Relaxed structures from a DFT study of these cases:
- the reaction Hf(OCH3)2* + F* + CH3OH(g) → Hf(OCH3)3* + HF(g) at a top Hf atom (originally bonded to 5 F and 1 O) on amorphous HfO2 with 6.7 F per nm²
- the reaction Hf(OCH3)3* + F* → Hf vacancy + HfF(OCH3)3(g) at a top Hf atom (originally bonded to 5 F and 1 O) on amorphous HfO2 with 6.7 F per nm²
- the reaction Hf* + 4 F* → Hf vacancy + HfF4(g) at a top Hf atom (originally bonded to 5 F and 1 O) on amorphous HfO2 with 6.7 F per nm²
- the reaction Hf* + 4 F* + 3 CH3OH(g) → Hf vacancy + HfF(OCH3)3(g) + 3 HF(g) at a top Hf atom (originally bonded to 5 F and 1 O) on amorphous HfO2 with 6.7 F per nm²
- the reaction Hf(OCH3)2* + F* + Si(CH3)3(OCH3)(g) → Hf(OCH3)3* + SiF(CH3)3(g) at a top Hf atom (originally bonded to 5 F and 1 O) on amorphous HfO2 with 6.7 F per nm²
- the reaction Hf* + 4 F* + 3 Si(CH3)3(OCH3)(g) → Hf vacancy + HfF(OCH3)3(g) + 3 SiF(CH3)3(g) at a top Hf atom (originally bonded to 5 F and 1 O) on amorphous HfO2 with 6.7 F per nm²
- a top Hf atom (originally bonded to 5 F and 1 O) carrying 2 OCH3 (the surface has 2 F fewer) on amorphous HfO2 with 6.7 F per nm²
- a top Hf atom (originally bonded to 5 F and 1 O) carrying 3 OCH3 (the surface has 3 F fewer) on amorphous HfO2 with 6.7 F per nm²

They can include metastable forms and reference structures, such as a clean host or a free molecule. Learned potentials proposed many of the starting structures, and made any amorphous part.

A slab (C3F5H15Hf28O58), relaxed in r2SCAN+rVV10 with the first 49 atoms held:
109
Lattice="11.0452 0 0 -0.3012 10.8186 0 0 0 32.5" pbc="T T F"
H 3.936 6.808 6
O 4.147 7.473 6.655
H 0.503 1.544 7.021
H 2.618 3.776 7.005
O 1.034 0.885 7.479
O 1.971 3.436 7.627
H 6.892 8.544 7.691
O 1.544 9.102 7.869
O 9.528 8.735 8.066
Hf 3.057 7.979 8.209
H 4.377 10.627 8.22
O 2.018 6.307 8.3
O 4.565 9.685 8.312
O 6.901 8.257 8.61
Hf -0.088 9.996 8.559
O 10.165 4.413 8.75
Hf 2.333 1.742 8.914
O 4.261 1.958 8.916
Hf 1.026 4.792 8.981
H 6.879 6.044 8.958
O 9.872 0.572 9.287
O 6.962 5.309 9.578
O 7.571 2.533 9.751
Hf 8.725 8.243 9.782
O 1.72 0.124 9.932
Hf 5.617 9.168 10.042
O 1.548 3.061 10.13
Hf 8.717 4.309 10.109
O 3.958 7.954 10.117
Hf 5.618 2.347 10.356
O 9.403 6.454 10.389
O 10.53 9.066 10.431
O 5.564 0.263 10.567
Hf 8.797 1.012 10.78
O 7.66 9.826 10.836
O 0.983 5.385 10.872
O 5.046 4.194 10.951
O 6.887 7.56 10.973
O 9.74 2.813 11.216
Hf 6.206 5.764 11.69
O 1.466 8.172 11.661
Hf 0.733 10.249 11.7
Hf -0.152 6.857 11.828
Hf 0.517 3.438 11.92
O 7.726 4.499 11.956
O 4.279 2.079 12.061
O 6.846 1.814 12.203
Hf 3.387 7.977 12.179
O 5.192 9.052 12.168
O 9.946 0.188 12.27
O 0.978 1.498 12.357
O 4.176 6.141 12.357
Hf 5.159 0.319 12.649
O 10.298 5.041 12.609
O 2.767 10.197 12.582
Hf 7.385 8.699 12.748
Hf 4.036 3.965 12.809
O 9.401 8.114 12.824
O 2.048 4.104 13.191
O 6.832 6.842 13.393
O 6.702 10.458 13.51
Hf 7.392 3.175 13.606
O 5.777 4.382 13.649
O 0.412 9.893 13.729
O 0.391 6.861 13.94
Hf 10.737 1.062 14.002
O 2.984 8.095 14.229
O 8.801 1.773 14.348
O -0.045 3.145 14.251
O 3.79 2.73 14.538
O 4.448 0.104 14.556
Hf 10.302 5.14 14.594
Hf 2.222 10.1 14.747
O 8.316 4.734 14.752
Hf 10.135 8.603 14.776
O 7.864 8.68 14.924
O 1.536 1.177 15.035
O 6.412 1.899 14.995
Hf 1.911 3.309 15.128
Hf 7.799 0.206 15.183
Hf 7.485 6.599 15.257
O 3.323 5.169 15.397
Hf 1.95 6.826 15.408
O 9.528 10.512 15.367
O 9.483 6.82 15.643
F 5.501 7.137 15.818
Hf 4.627 1.619 15.897
O 0.842 5.014 15.852
O 0.975 8.616 15.865
F 3.361 0.043 16.659
F 6.495 0.135 16.753
F 5.208 3.461 16.822
Hf 4.65 5.495 16.843
F 2.843 2.663 16.881
O 6.813 5.577 16.976
H 7.708 3.711 17.141
O 3.124 7.032 17.116
C 7.595 4.634 17.713
H 4.143 8.731 17.717
H 8.579 5.063 17.912
C 3.303 8.109 18.036
H 2.403 8.724 18.055
H 7.094 4.417 18.657
O 4.39 5.263 18.735
H 3.505 7.706 19.03
H 2.469 5.543 19.444
C 3.405 5.035 19.705
H 3.199 3.964 19.794
H 3.744 5.406 20.677

A slab (C3F5H15Hf28O58), relaxed in r2SCAN+rVV10 with the first 49 atoms held:
109
Lattice="11.0452 0 0 -0.3012 10.8186 0 0 0 32.5" pbc="T T F"
H 3.936 6.808 6
O 4.147 7.473 6.655
H 0.503 1.544 7.021
H 2.618 3.776 7.005
O 1.034 0.885 7.479
O 1.971 3.436 7.627
H 6.892 8.544 7.691
O 1.544 9.102 7.869
O 9.528 8.735 8.066
Hf 3.057 7.979 8.209
H 4.377 10.627 8.22
O 2.018 6.307 8.3
O 4.565 9.685 8.312
O 6.901 8.257 8.61
Hf -0.088 9.996 8.559
O 10.165 4.413 8.75
Hf 2.333 1.742 8.914
O 4.261 1.958 8.916
Hf 1.026 4.792 8.981
H 6.879 6.044 8.958
O 9.872 0.572 9.287
O 6.962 5.309 9.578
O 7.571 2.533 9.751
Hf 8.725 8.243 9.782
O 1.72 0.124 9.932
Hf 5.617 9.168 10.042
O 1.548 3.061 10.13
Hf 8.717 4.309 10.109
O 3.958 7.954 10.117
Hf 5.618 2.347 10.356
O 9.403 6.454 10.389
O 10.53 9.066 10.431
O 5.564 0.263 10.567
Hf 8.797 1.012 10.78
O 7.66 9.826 10.836
O 0.983 5.385 10.872
O 5.046 4.194 10.951
O 6.887 7.56 10.973
O 9.74 2.813 11.216
Hf 6.206 5.764 11.69
O 1.466 8.172 11.661
Hf 0.733 10.249 11.7
Hf -0.152 6.857 11.828
Hf 0.517 3.438 11.92
O 7.726 4.499 11.956
O 4.279 2.079 12.061
O 6.846 1.814 12.203
Hf 3.387 7.977 12.179
O 5.192 9.052 12.168
O 9.954 0.177 12.27
O 4.173 6.133 12.345
O 0.986 1.49 12.359
Hf 5.179 0.318 12.645
O 10.287 5.044 12.607
O 2.764 10.196 12.584
Hf 7.385 8.694 12.744
Hf 4.057 3.967 12.826
O 9.411 8.102 12.8
O 2.063 4.023 13.145
O 6.749 6.889 13.476
O 6.722 10.465 13.479
Hf 7.432 3.181 13.598
O 5.807 4.34 13.598
O 0.432 9.906 13.732
O 0.396 6.868 13.927
Hf 10.751 1.06 13.996
O -0.073 3.149 14.207
O 3.011 8.101 14.239
O 8.827 1.744 14.328
O 4.488 0.002 14.553
Hf 10.255 5.148 14.591
O 3.849 2.757 14.737
Hf 2.237 10.083 14.745
Hf 10.145 8.61 14.751
O 7.926 8.744 14.844
O 6.461 1.861 14.948
O 8.294 4.711 14.86
O 1.544 1.215 15.078
Hf 1.859 3.314 15.069
O 3.236 5.187 15.149
Hf 7.857 0.158 15.156
Hf 7.477 6.665 15.354
Hf 1.94 6.813 15.374
O 9.584 10.52 15.39
O 9.485 6.84 15.607
O 0.789 5.012 15.826
Hf 4.778 1.49 15.907
O 1.015 8.63 15.858
F 5.939 5.408 16.151
F 3.356 0.103 16.689
F 6.504 0.112 16.709
Hf 4.159 4.815 16.913
F 6.929 7.496 17.018
O 2.692 3.303 17.06
O 3.108 6.701 17.13
H 7.35 3.343 17.151
O 5.306 3.003 17.3
C 6.594 3.127 17.912
H 2.549 8.473 18.034
H 1.71 1.81 18.093
C 2.041 2.838 18.249
C 3.229 7.639 18.211
H 4.256 8.006 18.252
H 6.845 2.196 18.423
H 1.183 3.478 18.472
H 6.57 3.936 18.645
F 4.294 5.096 18.824
H 2.743 2.878 19.083
H 2.987 7.147 19.152

A slab (C3F5H15Hf28O58), relaxed in r2SCAN+rVV10 with the first 49 atoms held:
109
Lattice="11.0452 0 0 -0.3012 10.8186 0 0 0 32.5" pbc="T T F"
H 3.936 6.808 6
O 4.147 7.473 6.655
H 0.503 1.544 7.021
H 2.618 3.776 7.005
O 1.034 0.885 7.479
O 1.971 3.436 7.627
H 6.892 8.544 7.691
O 1.544 9.102 7.869
O 9.528 8.735 8.066
Hf 3.057 7.979 8.209
H 4.377 10.627 8.22
O 2.018 6.307 8.3
O 4.565 9.685 8.312
O 6.901 8.257 8.61
Hf -0.088 9.996 8.559
O 10.165 4.413 8.75
Hf 2.333 1.742 8.914
O 4.261 1.958 8.916
Hf 1.026 4.792 8.981
H 6.879 6.044 8.958
O 9.872 0.572 9.287
O 6.962 5.309 9.578
O 7.571 2.533 9.751
Hf 8.725 8.243 9.782
O 1.72 0.124 9.932
Hf 5.617 9.168 10.042
O 1.548 3.061 10.13
Hf 8.717 4.309 10.109
O 3.958 7.954 10.117
Hf 5.618 2.347 10.356
O 9.403 6.454 10.389
O 10.53 9.066 10.431
O 5.564 0.263 10.567
Hf 8.797 1.012 10.78
O 7.66 9.826 10.836
O 0.983 5.385 10.872
O 5.046 4.194 10.951
O 6.887 7.56 10.973
O 9.74 2.813 11.216
Hf 6.206 5.764 11.69
O 1.466 8.172 11.661
Hf 0.733 10.249 11.7
Hf -0.152 6.857 11.828
Hf 0.517 3.438 11.92
O 7.726 4.499 11.956
O 4.279 2.079 12.061
O 6.846 1.814 12.203
Hf 3.387 7.977 12.179
O 5.192 9.052 12.168
O 9.953 0.177 12.27
O 4.173 6.133 12.344
O 0.985 1.49 12.358
Hf 5.178 0.317 12.645
O 10.287 5.044 12.608
O 2.765 10.197 12.583
Hf 7.385 8.694 12.745
Hf 4.057 3.967 12.827
O 9.411 8.101 12.8
O 2.063 4.022 13.145
O 6.749 6.89 13.476
O 6.721 10.465 13.48
Hf 7.432 3.181 13.597
O 5.808 4.34 13.598
O 0.432 9.906 13.732
O 0.397 6.868 13.927
Hf 10.751 1.06 13.996
O -0.073 3.148 14.206
O 3.012 8.102 14.239
O 8.826 1.743 14.327
O 4.488 0.003 14.553
Hf 10.256 5.148 14.592
O 3.85 2.758 14.738
Hf 2.237 10.084 14.746
Hf 10.145 8.611 14.751
O 7.926 8.744 14.844
O 6.462 1.861 14.948
O 8.295 4.711 14.86
O 1.544 1.215 15.078
Hf 1.858 3.312 15.069
O 3.24 5.19 15.144
Hf 7.857 0.158 15.156
Hf 7.478 6.665 15.354
Hf 1.942 6.812 15.373
O 9.584 10.52 15.39
O 9.486 6.84 15.607
O 0.791 5.011 15.825
Hf 4.778 1.49 15.909
O 1.016 8.63 15.858
F 5.942 5.407 16.152
F 3.355 0.102 16.688
F 6.503 0.111 16.709
Hf 4.16 4.815 16.91
F 6.934 7.494 17.02
O 2.694 3.303 17.058
O 3.104 6.696 17.132
H 7.35 3.351 17.154
O 5.308 3.002 17.299
C 6.594 3.127 17.914
H 2.527 8.459 18.045
H 1.671 1.841 18.093
C 3.196 7.617 18.231
C 2.038 2.856 18.252
H 4.223 7.976 18.312
H 6.85 2.194 18.419
H 1.206 3.525 18.486
H 6.568 3.932 18.651
F 4.289 5.09 18.823
H 2.751 2.865 19.078
H 2.919 7.112 19.155

A slab (C3F5H15Hf28O58), relaxed in r2SCAN+rVV10 with the first 49 atoms held:
109
Lattice="11.0452 0 0 -0.3012 10.8186 0 0 0 32.5" pbc="T T F"
H 3.936 6.808 6
O 4.147 7.473 6.655
H 0.503 1.544 7.021
H 2.618 3.776 7.005
O 1.034 0.885 7.479
O 1.971 3.436 7.627
H 6.892 8.544 7.691
O 1.544 9.102 7.869
O 9.528 8.735 8.066
Hf 3.057 7.979 8.209
H 4.377 10.627 8.22
O 2.018 6.307 8.3
O 4.565 9.685 8.312
O 6.901 8.257 8.61
Hf -0.088 9.996 8.559
O 10.165 4.413 8.75
Hf 2.333 1.742 8.914
O 4.261 1.958 8.916
Hf 1.026 4.792 8.981
H 6.879 6.044 8.958
O 9.872 0.572 9.287
O 6.962 5.309 9.578
O 7.571 2.533 9.751
Hf 8.725 8.243 9.782
O 1.72 0.124 9.932
Hf 5.617 9.168 10.042
O 1.548 3.061 10.13
Hf 8.717 4.309 10.109
O 3.958 7.954 10.117
Hf 5.618 2.347 10.356
O 9.403 6.454 10.389
O 10.53 9.066 10.431
O 5.564 0.263 10.567
Hf 8.797 1.012 10.78
O 7.66 9.826 10.836
O 0.983 5.385 10.872
O 5.046 4.194 10.951
O 6.887 7.56 10.973
O 9.74 2.813 11.216
Hf 6.206 5.764 11.69
O 1.466 8.172 11.661
Hf 0.733 10.249 11.7
Hf -0.152 6.857 11.828
Hf 0.517 3.438 11.92
O 7.726 4.499 11.956
O 4.279 2.079 12.061
O 6.846 1.814 12.203
Hf 3.387 7.977 12.179
O 5.192 9.052 12.168
O 9.937 0.187 12.275
O 0.976 1.491 12.353
O 4.173 6.141 12.351
O 10.298 5.04 12.603
O 2.763 10.191 12.586
Hf 5.161 0.326 12.652
Hf 4.035 3.971 12.813
O 9.402 8.108 12.823
Hf 7.388 8.697 12.756
O 2.047 4.101 13.183
O 6.819 6.847 13.403
O 6.694 10.454 13.536
Hf 7.386 3.182 13.598
O 5.779 4.396 13.644
O 0.403 9.884 13.729
O 0.391 6.854 13.942
Hf 10.736 1.054 13.999
O -0.046 3.135 14.237
O 3 8.086 14.241
O 8.799 1.779 14.353
O 3.792 2.738 14.541
O 4.436 0.113 14.555
Hf 10.303 5.131 14.587
O 8.328 4.717 14.728
Hf 10.125 8.592 14.779
Hf 2.211 10.09 14.75
O 7.883 8.667 14.924
O 1.536 1.165 15.029
O 6.386 1.919 14.963
Hf 1.908 3.298 15.119
Hf 7.805 0.243 15.192
Hf 7.48 6.568 15.267
O 3.35 5.181 15.357
Hf 1.948 6.801 15.402
H 5.334 9.131 15.431
O 9.524 10.515 15.368
O 9.481 6.802 15.646
O 0.848 4.995 15.838
Hf 4.618 1.621 15.906
O 0.981 8.605 15.862
O 5.537 7.169 16.02
C 5.288 8.534 16.339
F 3.374 0.015 16.667
F 6.541 0.328 16.818
H 4.297 8.654 16.768
F 2.813 2.643 16.867
F 5.148 3.435 16.892
O 6.826 5.409 16.915
Hf 4.646 5.475 16.855
H 7.642 3.492 16.952
H 6.023 8.885 17.064
O 2.991 6.859 17.216
C 7.597 4.396 17.562
H 8.61 4.771 17.731
H 2.005 8.355 18.238
C 2.713 7.55 18.438
H 7.138 4.161 18.523
F 4.489 5.317 18.761
H 3.633 7.97 18.849
H 2.301 6.848 19.164

A slab (C3F5H15Hf28O58), relaxed in r2SCAN+rVV10 with the first 49 atoms held:
109
Lattice="11.0452 0 0 -0.3012 10.8186 0 0 0 32.5" pbc="T T F"
H 3.936 6.808 6
O 4.147 7.473 6.655
H 0.503 1.544 7.021
H 2.618 3.776 7.005
O 1.034 0.885 7.479
O 1.971 3.436 7.627
H 6.892 8.544 7.691
O 1.544 9.102 7.869
O 9.528 8.735 8.066
Hf 3.057 7.979 8.209
H 4.377 10.627 8.22
O 2.018 6.307 8.3
O 4.565 9.685 8.312
O 6.901 8.257 8.61
Hf -0.088 9.996 8.559
O 10.165 4.413 8.75
Hf 2.333 1.742 8.914
O 4.261 1.958 8.916
Hf 1.026 4.792 8.981
H 6.879 6.044 8.958
O 9.872 0.572 9.287
O 6.962 5.309 9.578
O 7.571 2.533 9.751
Hf 8.725 8.243 9.782
O 1.72 0.124 9.932
Hf 5.617 9.168 10.042
O 1.548 3.061 10.13
Hf 8.717 4.309 10.109
O 3.958 7.954 10.117
Hf 5.618 2.347 10.356
O 9.403 6.454 10.389
O 10.53 9.066 10.431
O 5.564 0.263 10.567
Hf 8.797 1.012 10.78
O 7.66 9.826 10.836
O 0.983 5.385 10.872
O 5.046 4.194 10.951
O 6.887 7.56 10.973
O 9.74 2.813 11.216
Hf 6.206 5.764 11.69
O 1.466 8.172 11.661
Hf 0.733 10.249 11.7
Hf -0.152 6.857 11.828
Hf 0.517 3.438 11.92
O 7.726 4.499 11.956
O 4.279 2.079 12.061
O 6.846 1.814 12.203
Hf 3.387 7.977 12.179
O 5.192 9.052 12.168
O 9.982 0.18 12.243
O 4.162 6.143 12.349
O 1.003 1.51 12.377
O 10.3 5.054 12.623
O 2.782 10.214 12.574
Hf 5.16 0.32 12.663
Hf 7.372 8.692 12.735
Hf 4.049 3.942 12.818
O 9.389 8.105 12.808
O 2.059 4.1 13.201
O 6.744 6.868 13.414
O 6.717 10.449 13.475
Hf 7.408 3.162 13.616
O 5.795 4.369 13.615
O 0.43 9.908 13.739
O 0.387 6.899 13.925
Hf 10.731 1.058 13.99
O -0.073 3.151 14.233
O 8.827 1.748 14.284
O 3.001 8.157 14.256
O 4.46 0.158 14.566
O 3.805 2.808 14.648
Hf 10.322 5.143 14.602
Hf 2.266 10.151 14.74
O 8.325 4.712 14.8
Hf 10.109 8.599 14.758
O 7.875 8.666 14.896
O 6.499 1.841 15.003
O 1.499 1.217 15.105
Hf 1.901 3.232 15.091
F 3.512 5.48 15.118
Hf 7.829 0.166 15.153
Hf 7.475 6.572 15.231
Hf 1.888 6.944 15.4
O 9.55 10.504 15.364
O 9.507 6.815 15.648
O 0.961 5.055 15.751
O 0.95 8.626 15.89
Hf 4.793 1.61 16.037
F 5.567 3.606 16.528
O 6.053 6.328 16.519
F 3.25 0.001 16.6
F 6.222 10.75 16.644
O 2.952 3.474 16.942
Hf 4.49 5.233 17.022
O 3.002 6.797 17.182
H 1.379 2.524 17.924
F 4.86 1.597 17.976
C 2.203 3.218 18.137
H 2.26 8.493 18.113
C 2.977 7.695 18.307
H 3.967 8.133 18.445
H 1.785 4.148 18.533
H 2.856 2.748 18.872
O 4.614 5.085 18.901
H 2.693 7.144 19.204
C 4.67 4.715 20.247
H 4.977 3.669 20.331
H 3.689 4.834 20.719
H 5.391 5.342 20.779

A slab (C3F5H15Hf28O58), relaxed in r2SCAN+rVV10 with the first 49 atoms held:
109
Lattice="11.0452 0 0 -0.3012 10.8186 0 0 0 32.5" pbc="T T F"
H 3.936 6.808 6
O 4.147 7.473 6.655
H 0.503 1.544 7.021
H 2.618 3.776 7.005
O 1.034 0.885 7.479
O 1.971 3.436 7.627
H 6.892 8.544 7.691
O 1.544 9.102 7.869
O 9.528 8.735 8.066
Hf 3.057 7.979 8.209
H 4.377 10.627 8.22
O 2.018 6.307 8.3
O 4.565 9.685 8.312
O 6.901 8.257 8.61
Hf -0.088 9.996 8.559
O 10.165 4.413 8.75
Hf 2.333 1.742 8.914
O 4.261 1.958 8.916
Hf 1.026 4.792 8.981
H 6.879 6.044 8.958
O 9.872 0.572 9.287
O 6.962 5.309 9.578
O 7.571 2.533 9.751
Hf 8.725 8.243 9.782
O 1.72 0.124 9.932
Hf 5.617 9.168 10.042
O 1.548 3.061 10.13
Hf 8.717 4.309 10.109
O 3.958 7.954 10.117
Hf 5.618 2.347 10.356
O 9.403 6.454 10.389
O 10.53 9.066 10.431
O 5.564 0.263 10.567
Hf 8.797 1.012 10.78
O 7.66 9.826 10.836
O 0.983 5.385 10.872
O 5.046 4.194 10.951
O 6.887 7.56 10.973
O 9.74 2.813 11.216
Hf 6.206 5.764 11.69
O 1.466 8.172 11.661
Hf 0.733 10.249 11.7
Hf -0.152 6.857 11.828
Hf 0.517 3.438 11.92
O 7.726 4.499 11.956
O 4.279 2.079 12.061
O 6.846 1.814 12.203
Hf 3.387 7.977 12.179
O 5.192 9.052 12.168
O 9.982 0.18 12.243
O 4.162 6.144 12.35
O 1.002 1.511 12.377
O 10.3 5.055 12.624
O 2.782 10.215 12.576
Hf 5.161 0.32 12.665
Hf 7.372 8.692 12.735
Hf 4.048 3.943 12.817
O 9.39 8.104 12.808
O 2.058 4.101 13.2
O 6.744 6.868 13.415
O 6.717 10.448 13.475
Hf 7.406 3.161 13.618
O 5.794 4.369 13.614
O 0.431 9.908 13.739
O 0.388 6.9 13.925
Hf 10.73 1.058 13.989
O -0.073 3.152 14.234
O 8.827 1.75 14.286
O 3.002 8.157 14.257
O 4.462 0.156 14.569
O 3.804 2.808 14.641
Hf 10.323 5.143 14.603
Hf 2.266 10.153 14.741
O 8.325 4.714 14.8
Hf 10.111 8.599 14.757
O 7.877 8.666 14.895
O 6.497 1.837 15.004
O 1.499 1.218 15.103
Hf 1.901 3.233 15.088
F 3.507 5.47 15.118
Hf 7.831 0.164 15.155
Hf 7.477 6.574 15.232
Hf 1.889 6.945 15.401
O 9.552 10.504 15.363
O 9.509 6.815 15.649
O 0.964 5.054 15.754
O 0.951 8.628 15.891
Hf 4.787 1.618 16.036
F 5.571 3.613 16.518
O 6.054 6.332 16.52
F 3.249 0.018 16.602
F 6.241 10.736 16.651
O 2.963 3.455 16.939
Hf 4.492 5.236 17.019
O 3.024 6.816 17.172
H 1.419 2.465 17.927
F 4.884 1.6 17.974
C 2.222 3.184 18.135
H 2.247 8.485 18.128
C 3.065 7.775 18.246
H 4.012 8.317 18.213
H 1.78 4.104 18.527
H 2.889 2.737 18.873
O 4.611 5.08 18.899
H 2.978 7.251 19.199
C 4.68 4.704 20.242
H 5.027 3.67 20.321
H 3.695 4.782 20.714
H 5.375 5.356 20.779

A slab (C3F5H15Hf28O58), relaxed in r2SCAN+rVV10 with the first 49 atoms held:
109
Lattice="11.0452 0 0 -0.3012 10.8186 0 0 0 32.5" pbc="T T F"
H 3.936 6.808 6
O 4.147 7.473 6.655
H 0.503 1.544 7.021
H 2.618 3.776 7.005
O 1.034 0.885 7.479
O 1.971 3.436 7.627
H 6.892 8.544 7.691
O 1.544 9.102 7.869
O 9.528 8.735 8.066
Hf 3.057 7.979 8.209
H 4.377 10.627 8.22
O 2.018 6.307 8.3
O 4.565 9.685 8.312
O 6.901 8.257 8.61
Hf -0.088 9.996 8.559
O 10.165 4.413 8.75
Hf 2.333 1.742 8.914
O 4.261 1.958 8.916
Hf 1.026 4.792 8.981
H 6.879 6.044 8.958
O 9.872 0.572 9.287
O 6.962 5.309 9.578
O 7.571 2.533 9.751
Hf 8.725 8.243 9.782
O 1.72 0.124 9.932
Hf 5.617 9.168 10.042
O 1.548 3.061 10.13
Hf 8.717 4.309 10.109
O 3.958 7.954 10.117
Hf 5.618 2.347 10.356
O 9.403 6.454 10.389
O 10.53 9.066 10.431
O 5.564 0.263 10.567
Hf 8.797 1.012 10.78
O 7.66 9.826 10.836
O 0.983 5.385 10.872
O 5.046 4.194 10.951
O 6.887 7.56 10.973
O 9.74 2.813 11.216
Hf 6.206 5.764 11.69
O 1.466 8.172 11.661
Hf 0.733 10.249 11.7
Hf -0.152 6.857 11.828
Hf 0.517 3.438 11.92
O 7.726 4.499 11.956
O 4.279 2.079 12.061
O 6.846 1.814 12.203
Hf 3.387 7.977 12.179
O 5.192 9.052 12.168
O 9.982 0.18 12.243
O 4.162 6.144 12.349
O 1.002 1.511 12.377
O 10.3 5.054 12.624
O 2.782 10.214 12.575
Hf 5.163 0.321 12.663
Hf 7.372 8.692 12.735
Hf 4.048 3.942 12.818
O 9.389 8.105 12.808
O 2.059 4.1 13.201
O 6.745 6.867 13.415
O 6.719 10.449 13.474
Hf 7.408 3.162 13.616
O 5.794 4.368 13.615
O 0.43 9.908 13.739
O 0.387 6.899 13.925
Hf 10.731 1.058 13.99
O -0.073 3.151 14.235
O 8.827 1.749 14.285
O 3.002 8.156 14.257
O 4.462 0.156 14.567
O 3.805 2.806 14.645
Hf 10.323 5.143 14.603
Hf 2.266 10.152 14.739
O 8.325 4.713 14.8
Hf 10.11 8.599 14.758
O 7.876 8.666 14.896
O 6.499 1.839 15.001
O 1.5 1.217 15.104
Hf 1.901 3.232 15.091
F 3.508 5.471 15.116
Hf 7.83 0.165 15.153
Hf 7.476 6.573 15.232
Hf 1.888 6.945 15.402
O 9.551 10.504 15.363
O 9.508 6.815 15.649
O 0.963 5.056 15.753
O 0.95 8.627 15.891
Hf 4.793 1.611 16.036
F 5.57 3.609 16.523
O 6.052 6.33 16.518
F 3.25 0.008 16.6
F 6.226 10.745 16.644
O 2.956 3.468 16.941
Hf 4.491 5.233 17.02
O 3.02 6.811 17.174
H 1.396 2.5 17.926
F 4.869 1.598 17.974
C 2.211 3.204 18.137
H 2.278 8.504 18.116
H 4.035 8.276 18.239
C 3.07 7.767 18.25
H 1.784 4.13 18.532
H 2.872 2.743 18.871
O 4.614 5.083 18.9
H 2.944 7.245 19.2
C 4.686 4.72 20.246
H 5.022 3.683 20.335
H 3.705 4.814 20.722
H 5.392 5.369 20.772
